Relaxed surfaces of Gd2MoO6 (I41/acd)

Miller indices refer to the conventional cell with roughly a = 5.5 Å, c = 31.2 Å. A slab's termination, or an adsorbate's site, needn't be the most stable one. Unless it was free, the lattice is the bulk crystal's, which may come from another functional.

A (110) slab (16 Gd, 8 Mo and 48 O atoms), relaxed in r2SCAN+U with the first 36 atoms held:
72
Lattice="7.8441 0 0 -3.922 15.6303 0 0 0 23.9951" pbc="T T F"
O -0.966 10.574 9.173
O 2.927 12.872 9.173
O 2.913 0 9.739
O 2.97 7.815 9.739
O 6.892 0 9.796
O 3.537 2.759 9.782
O 6.269 2.759 9.754
Mo 0.981 3.908 9.768
Mo 4.903 3.908 9.768
O -0.386 5.057 9.754
O 2.347 5.057 9.782
O -1.009 7.815 9.796
Gd 0.981 8.98 9.768
Gd 4.903 8.98 9.768
Gd -2.942 14.465 9.768
Gd 0.981 14.465 9.768
O 2.927 10.574 10.363
O -0.966 12.872 10.363
O 0.966 2.759 11.134
O 4.917 5.057 11.134
O 4.874 0 11.7
Gd 2.942 1.165 11.729
Gd 6.864 1.165 11.729
Gd -0.981 6.65 11.729
Gd 2.942 6.65 11.729
O 1.009 7.815 11.7
O -2.347 10.574 11.715
O 0.386 10.574 11.743
Mo -0.981 11.723 11.729
Mo 2.942 11.723 11.729
O 1.576 12.872 11.743
O 4.308 12.872 11.715
O 1.009 0 11.757
O 4.874 7.815 11.757
O 4.917 2.759 12.324
O 0.966 5.057 12.324
O -0.977 11.245 6.319
O 2.94 12.198 6.32
O 0.965 0.213 7.825
O 4.908 0.507 7.818
O 0.972 7.305 7.818
O 4.916 7.607 7.828
Mo 2.932 11.547 7.882
Mo -0.976 11.897 7.882
Gd 2.871 1.182 7.996
Gd 6.927 1.192 8.022
Gd -1.047 6.624 8.023
Gd 3.011 6.634 7.996
O 1.555 10.402 8.057
O 4.339 10.471 8.077
O -2.371 12.993 8.078
O 0.413 13.023 8.056
O 0.992 3.036 8.209
O 4.89 4.781 8.21
O 2.953 10.851 13.287
O -0.993 12.596 13.287
O -0.406 2.588 13.439
O 2.378 2.654 13.42
O 3.512 5.177 13.419
O 6.295 5.21 13.44
Gd 1.044 9.007 13.474
Gd 4.832 8.997 13.501
Gd -2.872 14.449 13.501
Gd 0.914 14.439 13.474
Mo 0.972 3.732 13.614
Mo 4.907 4.083 13.614
O 2.926 8.029 13.672
O -0.975 8.322 13.678
O 2.934 15.121 13.678
O -0.967 15.421 13.67
O 4.907 3.431 15.177
O 0.978 4.383 15.177

A (110) slab with H added as an adsorbate (16 Gd, 1 H, 8 Mo and 48 O atoms, net moment 1 μB), relaxed in r2SCAN+U with the first 18 atoms held:
73
Lattice="7.8441 0 0 -3.922 15.6303 0 0 0 23.9951" pbc="T T F"
O -0.977 11.245 6.319
O 2.94 12.198 6.319
O 0.965 0.213 7.824
O 4.908 0.507 7.817
O 0.972 7.305 7.818
O 4.916 7.607 7.827
Mo 2.932 11.547 7.882
Mo -0.976 11.897 7.881
Gd 2.871 1.182 7.996
Gd 6.927 1.192 8.021
Gd -1.047 6.624 8.022
Gd 3.011 6.634 7.995
O 1.555 10.402 8.056
O 4.339 10.471 8.076
O -2.371 12.993 8.077
O 0.413 13.023 8.056
O 0.992 3.036 8.208
O 4.89 4.781 8.209
O 2.918 12.845 9.225
O -0.956 10.658 9.313
Gd 0.973 14.499 9.649
O 3.499 2.728 9.712
O 6.282 2.758 9.668
Mo 4.889 3.853 9.739
O -0.374 5.075 9.726
O 2.392 5.055 9.73
Gd 0.972 8.961 9.674
Gd 4.935 9.023 9.71
Gd -2.978 14.423 9.68
O 6.865 0.034 9.833
O 2.9 0.06 9.76
Mo 0.995 3.929 9.766
O -0.987 7.797 9.808
O 2.978 7.769 9.772
O 2.969 10.372 10.511
O -1.024 13.16 10.551
O 0.956 2.651 10.988
O 4.946 5.079 11.014
Mo -0.933 11.626 11.464
O 1.469 12.891 11.536
O 0.532 10.458 11.635
Mo 2.863 11.759 11.596
O 4.282 12.836 11.613
O 1.03 7.781 11.7
O -2.344 10.426 11.689
Gd 2.933 6.618 11.842
O 4.908 7.724 11.767
O -2.919 15.544 11.795
O 0.912 15.559 11.751
Gd 2.916 1.11 11.879
Gd -0.913 6.696 11.866
Gd 6.837 0.922 11.992
O 4.874 2.687 12.221
O 0.994 5.048 12.273
O 2.869 11.055 13.244
O -0.962 12.441 13.216
Gd 1.061 9.125 13.381
Gd 4.896 9.077 13.391
Gd -2.808 14.153 13.409
Gd 0.809 14.152 13.392
O 2.216 2.645 13.518
O -0.622 2.66 13.491
Mo 5.046 3.909 13.532
O 3.675 4.951 13.457
O 6.36 5.076 13.486
Mo 0.835 3.754 13.586
O 2.949 8.08 13.634
O 2.918 14.879 13.633
O -0.932 8.257 13.654
O -0.987 15.309 13.721
O 0.906 4.488 15.111
O 4.864 3.086 15.201
H 3.939 2.919 15.439

A (110) slab with H added as an adsorbate (16 Gd, 1 H, 8 Mo and 48 O atoms, net moment 1 μB), relaxed in r2SCAN+U with the first 18 atoms held:
73
Lattice="7.8441 0 0 -3.922 15.6303 0 0 0 23.9951" pbc="T T F"
O -0.977 11.245 6.319
O 2.94 12.198 6.319
O 0.965 0.213 7.824
O 4.908 0.507 7.817
O 0.972 7.305 7.818
O 4.916 7.607 7.827
Mo 2.932 11.547 7.882
Mo -0.976 11.897 7.881
Gd 2.871 1.182 7.996
Gd 6.927 1.192 8.021
Gd -1.047 6.624 8.022
Gd 3.011 6.634 7.995
O 1.555 10.402 8.056
O 4.339 10.471 8.076
O -2.371 12.993 8.077
O 0.413 13.023 8.056
O 0.992 3.036 8.208
O 4.89 4.781 8.209
O -0.972 10.623 9.269
O 2.931 12.827 9.276
O 3.482 2.768 9.568
O 6.315 2.752 9.604
O -0.408 5.063 9.597
Gd 0.963 8.929 9.637
Gd 1 14.515 9.639
Mo 4.908 3.831 9.748
Mo 0.989 3.973 9.743
O 2.384 5.093 9.692
O 2.959 7.791 9.747
Gd 4.924 9.002 9.675
Gd -2.98 14.447 9.678
O 2.917 0.022 9.764
O 6.87 0.042 9.824
O -0.998 7.797 9.819
O 2.967 10.418 10.53
O -0.996 13.035 10.561
O 0.992 2.682 10.972
O 4.985 5.136 10.988
O 0.473 10.53 11.617
Mo -0.95 11.625 11.62
Mo 2.925 11.807 11.611
O 1.521 12.922 11.645
O 0.973 0.005 11.749
O 4.84 7.839 11.742
O 1.032 7.861 11.714
O -2.373 10.538 11.701
O 4.329 12.915 11.72
O 0.961 15.607 11.723
Gd 2.944 1.192 11.837
O 4.827 2.699 11.813
Gd 6.821 1.174 11.897
Gd 2.903 6.572 11.853
Gd -0.967 6.745 11.893
O 0.796 5.152 12.014
O 3.095 4.566 12.996
O -0.783 3.183 13.17
Mo 4.916 4.026 13.192
O 2.9 11.019 13.23
O -0.906 12.375 13.244
Mo 0.934 3.86 13.392
Gd 4.818 9.049 13.436
Gd 1.088 9.122 13.409
Gd 0.92 14.339 13.412
Gd -2.896 14.412 13.433
O 1.83 2.323 13.565
O 5.68 5.578 13.551
O -0.949 8.395 13.642
O 2.919 8.016 13.715
O 2.919 15.21 13.687
O -0.954 15.324 13.667
O 4.612 2.952 14.734
H 3.665 2.9 14.934
O 0.89 4.668 14.873

A (110) slab with H added as an adsorbate (16 Gd, 1 H, 8 Mo and 48 O atoms, net moment 1 μB), relaxed in r2SCAN+U with the first 18 atoms held:
73
Lattice="7.8441 0 0 -3.922 15.6303 0 0 0 23.9951" pbc="T T F"
O -0.977 11.245 6.319
O 2.94 12.198 6.319
O 0.965 0.213 7.824
O 4.908 0.507 7.817
O 0.972 7.305 7.818
O 4.916 7.607 7.827
Mo 2.932 11.547 7.882
Mo -0.976 11.897 7.881
Gd 2.871 1.182 7.996
Gd 6.927 1.192 8.021
Gd -1.047 6.624 8.022
Gd 3.011 6.634 7.995
O 1.555 10.402 8.056
O 4.339 10.471 8.076
O -2.371 12.993 8.077
O 0.413 13.023 8.056
O 0.992 3.036 8.208
O 4.89 4.781 8.209
O -0.957 10.597 9.233
O 2.916 12.782 9.321
O -0.409 5.049 9.631
O 6.256 2.741 9.697
O 3.474 2.776 9.691
Mo 0.986 3.958 9.744
O 2.388 5.107 9.707
O 2.975 7.773 9.74
Gd 0.984 8.967 9.657
Gd 4.929 9.031 9.684
Gd -2.98 14.441 9.719
Gd 0.983 14.503 9.682
O 2.903 0.04 9.767
O 6.863 0.02 9.806
Mo 4.886 3.877 9.763
O -0.983 7.785 9.862
O 2.975 10.294 10.492
O -1.016 13.06 10.533
O 4.931 5.223 10.926
O 0.923 2.684 10.953
O 0.486 10.517 11.548
Mo 2.895 11.798 11.452
O -2.324 10.576 11.614
Mo -0.903 11.668 11.602
O 4.852 0.041 11.713
Gd 2.917 6.514 11.673
O 1.421 12.952 11.66
O 4.295 12.986 11.729
O 0.961 0.075 11.772
O 1.131 7.893 11.821
Gd 2.931 1.215 11.876
Gd 6.797 1.153 11.901
O 4.781 7.865 11.863
Gd -0.934 6.848 11.969
O 4.845 2.835 12.144
O 0.953 5.145 12.095
O 2.929 10.86 13.168
O -0.906 12.335 13.257
O -0.558 2.785 13.432
O 2.236 2.823 13.411
O 3.611 5.249 13.449
O 6.371 5.241 13.444
Gd 1.115 9.29 13.414
Gd 4.809 9.275 13.408
Gd 0.899 14.331 13.387
Gd -2.949 14.383 13.412
Mo 0.845 3.91 13.509
Mo 4.978 4.092 13.52
O -0.954 8.616 13.614
O -0.996 15.342 13.642
O 2.885 15.191 13.674
O 2.94 8.097 14.169
H 2.983 7.208 14.547
O 4.918 3.347 15.031
O 0.924 4.714 14.998

A (110) slab with H added as an adsorbate (16 Gd, 1 H, 8 Mo and 48 O atoms, net moment 1 μB), relaxed in r2SCAN+U with the first 18 atoms held:
73
Lattice="7.8441 0 0 -3.922 15.6303 0 0 0 23.9951" pbc="T T F"
O -0.977 11.245 6.319
O 2.94 12.198 6.319
O 0.965 0.213 7.824
O 4.908 0.507 7.817
O 0.972 7.305 7.818
O 4.916 7.607 7.827
Mo 2.932 11.547 7.882
Mo -0.976 11.897 7.881
Gd 2.871 1.182 7.996
Gd 6.927 1.192 8.021
Gd -1.047 6.624 8.022
Gd 3.011 6.634 7.995
O 1.555 10.402 8.056
O 4.339 10.471 8.076
O -2.371 12.993 8.077
O 0.413 13.023 8.056
O 0.992 3.036 8.208
O 4.89 4.781 8.209
O 2.914 12.848 9.226
O -0.955 10.659 9.311
Gd 0.967 14.493 9.642
O 3.459 2.751 9.686
O 6.27 2.767 9.658
Mo 4.877 3.858 9.746
O -0.323 5.077 9.732
Gd 0.973 8.958 9.682
Gd 4.938 9.031 9.712
Gd -2.982 14.423 9.678
O 6.856 0.032 9.826
O 2.895 0.069 9.764
Mo 1.039 3.938 9.758
O 2.418 5.088 9.755
O -0.989 7.792 9.812
O 2.981 7.786 9.766
O 2.964 10.388 10.517
O -1.029 13.167 10.532
O 4.987 5.118 10.981
O 0.978 2.735 11.053
Mo -0.934 11.646 11.466
O 1.448 12.887 11.541
O 0.51 10.456 11.64
Mo 2.863 11.778 11.597
O 4.27 12.874 11.614
O 1.025 7.789 11.712
O -2.358 10.462 11.692
O 0.885 15.541 11.732
Gd 2.92 1.13 11.847
O 4.917 7.768 11.775
O -2.931 15.582 11.782
Gd 2.961 6.647 11.863
Gd -0.933 6.719 11.895
Gd 6.795 0.92 11.966
O 4.839 2.677 12.144
O 1.048 5.126 12.378
O 2.868 11.079 13.245
O -0.976 12.482 13.21
O 3.77 5.073 13.433
Gd 1.057 9.14 13.387
Gd 4.894 9.12 13.405
Gd -2.825 14.2 13.401
Gd 0.783 14.174 13.398
O -0.591 2.566 13.507
Mo 5.055 3.891 13.504
O 6.568 4.969 13.458
O 2.162 2.707 13.6
Mo 0.613 3.903 13.644
O 2.956 8.124 13.644
O 2.895 14.892 13.612
O -0.941 8.272 13.672
O -1 15.369 13.713
H 2.679 2.659 14.42
O 4.804 3.078 14.978
O 0.784 4.491 15.209

A (110) slab with H added as an adsorbate (16 Gd, 1 H, 8 Mo and 48 O atoms, net moment 1 μB), relaxed in r2SCAN+U with the first 18 atoms held:
73
Lattice="7.8441 0 0 -3.922 15.6303 0 0 0 23.9951" pbc="T T F"
O -0.977 11.245 6.319
O 2.94 12.198 6.319
O 0.965 0.213 7.824
O 4.908 0.507 7.817
O 0.972 7.305 7.818
O 4.916 7.607 7.827
Mo 2.932 11.547 7.882
Mo -0.976 11.897 7.881
Gd 2.871 1.182 7.996
Gd 6.927 1.192 8.021
Gd -1.047 6.624 8.022
Gd 3.011 6.634 7.995
O 1.555 10.402 8.056
O 4.339 10.471 8.076
O -2.371 12.993 8.077
O 0.413 13.023 8.056
O 0.992 3.036 8.208
O 4.89 4.781 8.209
O -0.969 10.624 9.274
O 2.924 12.82 9.275
O -0.328 5.055 9.642
Gd 0.972 8.932 9.632
Gd 0.982 14.519 9.637
O 2.897 0.012 9.749
O 3.421 2.734 9.686
O 6.216 2.746 9.665
O 2.467 5.081 9.696
Gd 4.933 8.998 9.68
Gd -2.988 14.441 9.671
O 6.86 0.019 9.797
Mo 1.051 3.947 9.766
Mo 4.842 3.864 9.752
O -0.985 7.794 9.802
O 2.974 7.797 9.752
O 2.96 10.414 10.538
O -1.012 13.032 10.534
O 0.912 2.634 10.945
O 5.013 5.168 10.928
O 0.473 10.549 11.624
Mo -0.957 11.632 11.6
Mo 2.896 11.821 11.598
O 1.493 12.945 11.616
O 1.043 7.875 11.702
O -2.36 10.522 11.697
O 4.323 12.897 11.693
O 0.905 15.622 11.71
Gd 2.887 1.224 11.821
Gd 2.929 6.576 11.845
O 4.903 7.798 11.762
O -2.961 15.615 11.758
Gd 6.806 1.111 11.897
Gd -0.893 6.709 11.877
O 4.777 2.732 12.069
O 1.019 5.136 12.087
O 2.868 11.058 13.223
O -0.937 12.409 13.22
O 7.036 2.728 13.425
O 3.871 5.085 13.376
Gd 4.861 9.045 13.427
Gd 1.099 9.132 13.406
Gd 0.855 14.341 13.397
Gd -2.904 14.371 13.434
O 2.012 2.669 13.452
Mo 5.123 3.849 13.51
O 6.552 5.136 13.52
Mo 0.511 4.099 13.655
O 2.939 8.066 13.688
O -0.924 8.348 13.663
O 2.89 15.091 13.665
O -1.005 15.387 13.696
H 2.5 2.606 14.284
O 4.751 3.059 14.964
O 0.974 4.623 15.181

A (110) slab with H added as an adsorbate (16 Gd, 1 H, 8 Mo and 48 O atoms, net moment 1 μB), relaxed in r2SCAN+U with the first 18 atoms held:
73
Lattice="7.8441 0 0 -3.922 15.6303 0 0 0 23.9951" pbc="T T F"
O -0.977 11.245 6.319
O 2.94 12.198 6.319
O 0.965 0.213 7.824
O 4.908 0.507 7.817
O 0.972 7.305 7.818
O 4.916 7.607 7.827
Mo 2.932 11.547 7.882
Mo -0.976 11.897 7.881
Gd 2.871 1.182 7.996
Gd 6.927 1.192 8.021
Gd -1.047 6.624 8.022
Gd 3.011 6.634 7.995
O 1.555 10.402 8.056
O 4.339 10.471 8.076
O -2.371 12.993 8.077
O 0.413 13.023 8.056
O 0.992 3.036 8.208
O 4.89 4.781 8.209
O -0.958 10.659 9.32
O 2.921 12.823 9.252
O 6.273 2.77 9.646
Gd 0.973 14.514 9.649
O 3.475 2.732 9.677
Mo 4.871 3.846 9.74
O -0.37 5.083 9.702
O 2.414 5.059 9.691
Gd 0.977 8.965 9.689
Gd 4.94 9.028 9.712
Gd -2.966 14.45 9.69
O 6.864 0.04 9.831
O 2.908 0.062 9.761
Mo 1.021 3.926 9.765
O -0.984 7.813 9.78
O 2.98 7.772 9.805
O 2.971 10.368 10.512
O -1.011 13.166 10.55
O 0.972 2.611 10.93
O 4.942 5.148 10.948
Mo -0.931 11.64 11.465
O 0.511 10.434 11.643
Mo 2.888 11.773 11.578
O 4.302 12.849 11.62
O 1.473 12.866 11.553
Gd -0.904 6.476 11.663
O -2.347 10.434 11.704
O 0.92 15.539 11.744
O 0.946 7.767 11.802
O -2.92 15.573 11.796
Gd 2.954 1.148 11.899
Gd 2.953 6.6 11.87
O 5.006 7.731 11.859
Gd 6.812 0.972 11.99
O 1.021 5.018 12.088
O 4.868 2.707 12.157
O 2.893 11.029 13.225
O -0.947 12.431 13.216
O -0.604 2.758 13.393
O 3.616 5.029 13.403
Gd 4.846 9.14 13.4
Gd 1.103 9.184 13.388
Gd -2.815 14.21 13.415
Gd 0.818 14.176 13.408
O 2.176 2.656 13.483
Mo 0.858 3.817 13.524
Mo 5.046 3.981 13.519
O 6.374 5.242 13.462
O 2.951 8.165 13.628
O 2.916 14.917 13.639
O -0.975 15.319 13.716
O -0.932 8.386 14.204
H -0.943 7.519 14.632
O 4.97 3.256 15.04
O 0.908 4.628 15.008

A (110) slab with H added as an adsorbate (16 Gd, 1 H, 8 Mo and 48 O atoms, net moment 1 μB), relaxed in r2SCAN+U with the first 18 atoms held:
73
Lattice="7.8441 0 0 -3.922 15.6303 0 0 0 23.9951" pbc="T T F"
O -0.977 11.245 6.319
O 2.94 12.198 6.319
O 0.965 0.213 7.824
O 4.908 0.507 7.817
O 0.972 7.305 7.818
O 4.916 7.607 7.827
Mo 2.932 11.547 7.882
Mo -0.976 11.897 7.881
Gd 2.871 1.182 7.996
Gd 6.927 1.192 8.021
Gd -1.047 6.624 8.022
Gd 3.011 6.634 7.995
O 1.555 10.402 8.056
O 4.339 10.471 8.076
O -2.371 12.993 8.077
O 0.413 13.023 8.056
O 0.992 3.036 8.208
O 4.89 4.781 8.209
O -0.969 10.609 9.261
O 2.927 12.805 9.29
Gd 0.947 8.956 9.646
Gd 1.001 14.533 9.611
O 3.569 2.654 9.697
O 6.432 2.664 9.731
Mo 0.904 3.931 9.742
O -0.467 5.092 9.72
O 2.295 5.077 9.694
O 2.951 7.825 9.733
Gd 4.923 9.016 9.673
Gd -2.97 14.456 9.67
O -1.007 15.616 9.739
Mo 4.972 3.856 9.83
O 2.96 15.609 9.793
O -1.005 7.806 9.861
O 2.957 10.429 10.518
O -0.994 13.03 10.55
O 4.894 5.332 10.932
O 1.01 2.691 10.987
Gd 2.903 6.458 11.605
O 0.451 10.514 11.638
Mo -0.947 11.652 11.632
Mo 2.921 11.818 11.603
O 4.883 0.041 11.67
O 1.004 0.075 11.726
O -2.369 10.558 11.698
O 1.499 12.906 11.672
O 4.32 12.926 11.732
Gd 6.831 1.226 11.79
Gd 2.991 1.284 11.752
O 1.08 7.845 11.792
Gd -1.009 6.658 11.874
O 4.746 7.866 11.857
O 4.981 2.849 12.125
O 0.92 5.145 12.158
O 2.909 10.952 13.196
O 2.601 3.032 13.292
O -0.923 12.41 13.25
O 6.322 5.042 13.421
Gd 1.019 9.144 13.417
Gd 0.898 14.424 13.387
Gd -2.889 14.492 13.414
O -0.179 2.567 13.494
Mo 1.02 3.87 13.524
Mo 4.801 4.102 13.521
O 3.602 5.471 13.53
Gd 4.843 9.153 13.451
O -0.985 8.436 13.673
O 2.907 15.159 13.662
O -0.96 15.466 13.655
O 2.911 8.16 14.254
H 3 7.223 14.499
O 4.846 3.336 15.02
O 1.023 4.628 15.037

A (110) slab with H added as an adsorbate (16 Gd, 1 H, 8 Mo and 48 O atoms, net moment 1 μB), relaxed in r2SCAN+U with the first 18 atoms held:
73
Lattice="7.8441 0 0 -3.922 15.6303 0 0 0 23.9951" pbc="T T F"
O -0.977 11.245 6.319
O 2.94 12.198 6.319
O 0.965 0.213 7.824
O 4.908 0.507 7.817
O 0.972 7.305 7.818
O 4.916 7.607 7.827
Mo 2.932 11.547 7.882
Mo -0.976 11.897 7.881
Gd 2.871 1.182 7.996
Gd 6.927 1.192 8.021
Gd -1.047 6.624 8.022
Gd 3.011 6.634 7.995
O 1.555 10.402 8.056
O 4.339 10.471 8.076
O -2.371 12.993 8.077
O 0.413 13.023 8.056
O 0.992 3.036 8.208
O 4.89 4.781 8.209
O -0.96 10.615 9.251
O 2.926 12.771 9.331
O 3.513 2.74 9.679
O 6.303 2.786 9.679
Mo 0.993 3.957 9.747
O -0.399 5.114 9.709
O 2.395 5.057 9.668
Gd 0.982 8.96 9.661
Gd 4.925 9.02 9.688
Gd -2.971 14.45 9.724
Gd 0.989 14.505 9.683
O 2.911 0.035 9.765
O 6.869 0.034 9.812
Mo 4.89 3.872 9.761
O 2.971 7.742 9.794
O -0.988 7.815 9.779
O 2.964 10.272 10.544
O -0.995 13.073 10.517
O 4.921 5.223 10.925
O 0.991 2.682 10.953
Mo 2.923 11.822 11.447
O 0.464 10.535 11.561
O -2.341 10.573 11.62
Mo -0.927 11.677 11.584
O 1.467 12.975 11.647
O 4.88 0.033 11.714
Gd -0.917 6.566 11.68
O 4.341 12.996 11.716
O 0.974 0.078 11.77
O 0.941 7.88 11.814
Gd 2.959 1.205 11.872
Gd 6.81 1.163 11.911
Gd 2.94 6.669 11.896
O 4.984 7.859 11.857
O 4.868 2.815 12.117
O 0.999 5.12 12.106
O 2.929 10.945 13.196
O -0.91 12.348 13.232
O -0.616 2.947 13.35
O 3.505 5.024 13.378
Gd 1.189 9.32 13.394
Gd 4.723 9.293 13.395
Gd 0.931 14.329 13.393
Gd -2.926 14.39 13.415
O 2.157 2.64 13.5
Mo 0.915 3.889 13.523
Mo 5.01 4.077 13.508
O 6.24 5.418 13.486
O -0.967 15.317 13.635
O 2.938 8.148 13.692
O 2.907 15.223 13.68
O -0.959 8.77 14.236
H -0.974 7.941 14.735
O 4.953 3.319 15.014
O 0.932 4.686 15.015

A (110) slab with H added as an adsorbate (16 Gd, 1 H, 8 Mo and 48 O atoms, net moment 1 μB), relaxed in r2SCAN+U with the first 18 atoms held:
73
Lattice="7.8441 0 0 -3.922 15.6303 0 0 0 23.9951" pbc="T T F"
O -0.977 11.245 6.319
O 2.94 12.198 6.319
O 0.965 0.213 7.824
O 4.908 0.507 7.817
O 0.972 7.305 7.818
O 4.916 7.607 7.827
Mo 2.932 11.547 7.882
Mo -0.976 11.897 7.881
Gd 2.871 1.182 7.996
Gd 6.927 1.192 8.021
Gd -1.047 6.624 8.022
Gd 3.011 6.634 7.995
O 1.555 10.402 8.056
O 4.339 10.471 8.076
O -2.371 12.993 8.077
O 0.413 13.023 8.056
O 0.992 3.036 8.208
O 4.89 4.781 8.209
O -0.957 10.643 9.301
O 2.923 12.803 9.292
Gd 0.98 8.922 9.626
Gd 0.985 14.535 9.629
O 6.06 2.742 9.683
Mo 4.728 3.892 9.742
O -0.301 5.136 9.682
O 2.584 5.143 9.709
Gd 4.949 9.009 9.668
Gd -2.983 14.462 9.676
O 6.861 0.022 9.813
O 3.319 2.726 9.78
Mo 1.129 3.905 9.847
O -0.983 7.835 9.773
O 2.988 7.832 9.783
O -1.018 15.626 9.753
O 3.003 10.396 10.541
O -1.03 13.027 10.564
O 0.834 2.494 10.937
O 4.974 5.133 10.988
Gd -0.852 6.392 11.574
O 0.516 10.462 11.609
Mo -0.896 11.606 11.586
Mo 2.88 11.793 11.602
O 1.45 12.886 11.619
O -2.301 10.494 11.724
O 4.29 12.866 11.736
O 0.918 15.602 11.703
Gd 2.909 1.204 11.845
Gd 2.977 6.534 11.774
O 5.02 7.743 11.821
O 0.971 7.763 11.772
O -2.957 15.587 11.784
Gd 6.799 1.15 11.887
O 1.08 4.985 12.075
O 4.838 2.694 12.293
O 2.862 10.989 13.224
O -0.865 12.318 13.225
O -0.618 2.819 13.441
O 3.626 5.058 13.418
Gd 4.841 9.048 13.401
Gd 1.141 9.107 13.381
Gd 0.873 14.333 13.398
O 2.159 2.622 13.523
Mo 0.88 3.825 13.544
O 6.384 5.31 13.454
Gd -2.925 14.367 13.455
Mo 5.068 4.031 13.581
O 2.964 8.106 13.654
O 2.885 15.123 13.685
O -0.999 15.319 13.697
O -0.915 8.412 14.235
H -0.922 7.522 14.622
O 0.942 4.668 15.01
O 5.006 3.395 15.143

A (110) slab with H added as an adsorbate (16 Gd, 1 H, 8 Mo and 48 O atoms, net moment 1 μB), relaxed in r2SCAN+U with the first 18 atoms held:
73
Lattice="7.8441 0 0 -3.922 15.6303 0 0 0 23.9951" pbc="T T F"
O -0.977 11.245 6.319
O 2.94 12.198 6.319
O 0.965 0.213 7.824
O 4.908 0.507 7.817
O 0.972 7.305 7.818
O 4.916 7.607 7.827
Mo 2.932 11.547 7.882
Mo -0.976 11.897 7.881
Gd 2.871 1.182 7.996
Gd 6.927 1.192 8.021
Gd -1.047 6.624 8.022
Gd 3.011 6.634 7.995
O 1.555 10.402 8.056
O 4.339 10.471 8.076
O -2.371 12.993 8.077
O 0.413 13.023 8.056
O 0.992 3.036 8.208
O 4.89 4.781 8.209
O 2.916 12.84 9.235
O -0.952 10.647 9.311
O 6.317 2.748 9.648
Gd 0.977 14.509 9.647
O 3.524 2.75 9.682
Mo 4.923 3.846 9.74
O -0.43 5.062 9.672
O 2.366 5.073 9.683
O 2.966 7.796 9.748
Gd 0.962 8.974 9.69
Gd 4.936 9.034 9.713
Gd -2.972 14.444 9.687
O 6.865 0.031 9.83
O 2.91 0.069 9.76
Mo 0.959 3.934 9.763
O -0.991 7.782 9.858
O 2.959 10.385 10.481
O -1.018 13.16 10.546
O 0.958 2.616 10.932
O 4.912 5.148 10.956
Mo -0.927 11.642 11.476
Gd 2.911 6.465 11.642
Mo 2.875 11.741 11.603
O 1.458 12.837 11.583
O 4.269 12.84 11.647
O -2.357 10.447 11.687
O 0.5 10.418 11.656
O 0.911 15.54 11.739
O 1.088 7.773 11.808
O 4.797 7.762 11.836
O -2.908 15.567 11.783
Gd 2.957 1.153 11.888
Gd -0.954 6.657 11.904
Gd 6.823 0.974 11.981
O 0.964 5.038 12.04
O 4.964 2.701 12.15
O 2.898 10.927 13.217
O -0.962 12.453 13.217
O 2.543 2.979 13.294
O 6.438 4.902 13.335
Gd 1.001 9.146 13.412
Gd 4.901 9.14 13.397
Gd -2.819 14.226 13.417
Gd 0.807 14.196 13.41
O -0.188 2.458 13.524
Mo 0.963 3.811 13.475
Mo 4.88 4.004 13.491
O 3.705 5.377 13.482
O 2.907 14.895 13.628
O -0.968 8.319 13.669
O -0.984 15.366 13.72
O 2.933 8.12 14.142
H 3.016 7.216 14.483
O 1.002 4.645 14.947
O 4.904 3.27 15.008

A (110) slab (16 Gd, 8 Mo and 48 O atoms), relaxed in r2SCAN+U with the first 18 atoms held:
72
Lattice="7.8441 0 0 -3.922 15.6303 0 0 0 23.9951" pbc="T T F"
O -0.977 11.245 6.319
O 2.94 12.198 6.319
O 0.965 0.213 7.824
O 4.908 0.507 7.817
O 0.972 7.305 7.818
O 4.916 7.607 7.827
Mo 2.932 11.547 7.882
Mo -0.976 11.897 7.881
Gd 2.871 1.182 7.996
Gd 6.927 1.192 8.021
Gd -1.047 6.624 8.022
Gd 3.011 6.634 7.995
O 1.555 10.402 8.056
O 4.339 10.471 8.076
O -2.371 12.993 8.077
O 0.413 13.023 8.056
O 0.992 3.036 8.208
O 4.89 4.781 8.209
O -0.969 10.626 9.276
O 2.928 12.818 9.276
Gd 0.97 8.929 9.638
Gd 0.987 14.514 9.634
O 2.907 0.018 9.749
O 3.464 2.736 9.694
O 6.253 2.747 9.668
O -0.372 5.068 9.668
O 2.419 5.079 9.693
O 2.975 7.797 9.75
Gd 4.934 9 9.678
Gd -2.976 14.449 9.68
O 6.866 0.019 9.801
Mo 4.869 3.863 9.754
Mo 1.013 3.953 9.754
O -0.987 7.796 9.802
O 2.964 10.41 10.539
O -1.004 13.035 10.54
O 0.93 2.647 10.939
O 4.952 5.167 10.942
O 0.467 10.521 11.613
Mo -0.95 11.624 11.595
Mo 2.91 11.821 11.594
O 1.491 12.921 11.612
O 1.04 7.847 11.71
O -2.368 10.533 11.688
O 4.326 12.915 11.687
O 0.919 15.595 11.708
O 0.979 0.012 11.767
O 4.902 7.805 11.766
Gd 6.792 1.11 11.892
Gd 2.941 1.216 11.853
Gd 2.941 6.598 11.852
Gd -0.913 6.703 11.892
O 4.874 2.724 12.129
O 1.01 5.09 12.125
O 2.882 11.065 13.221
O -0.922 12.38 13.222
O -0.556 2.683 13.434
O 2.215 2.737 13.415
O 3.676 5.086 13.42
O 6.446 5.123 13.431
Gd 1.09 9.128 13.405
Gd 4.861 9.068 13.43
Gd 0.868 14.316 13.404
Gd -2.902 14.378 13.43
Mo 0.837 3.842 13.523
Mo 5.046 3.972 13.525
O 2.946 8.09 13.683
O -0.933 8.351 13.658
O 2.89 15.092 13.657
O -0.986 15.356 13.683
O 4.962 3.223 15.035
O 0.923 4.593 15.032
